Relaxed surfaces of Mn8Co13As8 (I-4m2)

Miller indices refer to the conventional cell with roughly a = 7.9 Å, c = 11.2 Å. A slab's termination, or an adsorbate's site, needn't be the most stable one. Unless it was free, the lattice is the bulk crystal's, which may come from another functional.

A (101) slab (16 As, 26 Co and 16 Mn atoms, net moment 83.3 μB), relaxed in r2SCAN with the first 22 atoms held:
58
Lattice="7.9817 0 0 3.9928 6.9112 0 0 0 26.5647" pbc="T T F"
Co 6.017 3.473 11.244
Co 9.947 3.469 11.249
Co 7.98 6.877 11.249
Co 11.971 6.909 11.271
As 5.945 1.145 12.11
As 2.029 1.171 12.074
As 3.965 4.575 12.11
As 8.024 4.631 12.115
Co 7.978 2.312 12.908
Co 5.993 5.751 12.908
Mn 4.048 0.056 13.656
Mn 2.073 3.477 13.656
Mn 11.887 6.861 13.674
Mn 5.901 3.406 13.757
Co 7.978 4.604 14.529
Co 1.957 1.13 14.557
Co 6.009 1.133 14.552
Co 3.987 4.636 14.552
As 4.008 2.314 15.307
As 9.964 5.751 15.285
As 7.931 2.337 15.359
As 5.991 5.699 15.359
Mn 5.948 1.069 7.141
Mn 3.901 4.615 7.141
Mn 8.054 4.648 7.112
Mn 1.983 1.145 7.196
Co 7.927 2.318 8.101
Co 5.972 5.704 8.101
Co 3.998 2.308 8.207
Co 9.968 5.753 8.239
As 0.014 0.008 8.64
As 3.943 0.004 8.67
As 1.976 3.413 8.67
As 5.976 3.449 8.71
Co 5.973 1.144 9.677
Co 3.979 4.599 9.677
Co 7.982 4.607 9.659
Mn 8.051 2.249 10.426
Mn 5.975 5.846 10.426
Mn 3.951 2.28 10.599
Mn 9.981 5.761 10.618
Co 0 0 16.186
Co 9.955 3.451 16.156
Co 7.968 6.893 16.156
Mn 5.968 1.318 16.9
Mn 4.126 4.508 16.9
Mn 7.893 4.556 17.097
Mn 1.99 1.148 17.153
Co 10.025 5.786 17.794
Co 3.992 2.304 17.933
Co 7.963 2.269 17.942
Co 5.948 5.76 17.942
As 9.927 3.453 18.569
As 7.956 6.868 18.569
As 0.024 0.014 18.65
As 6.014 3.471 18.67
Co 5.952 1.126 19.287
Co 3.952 4.59 19.287
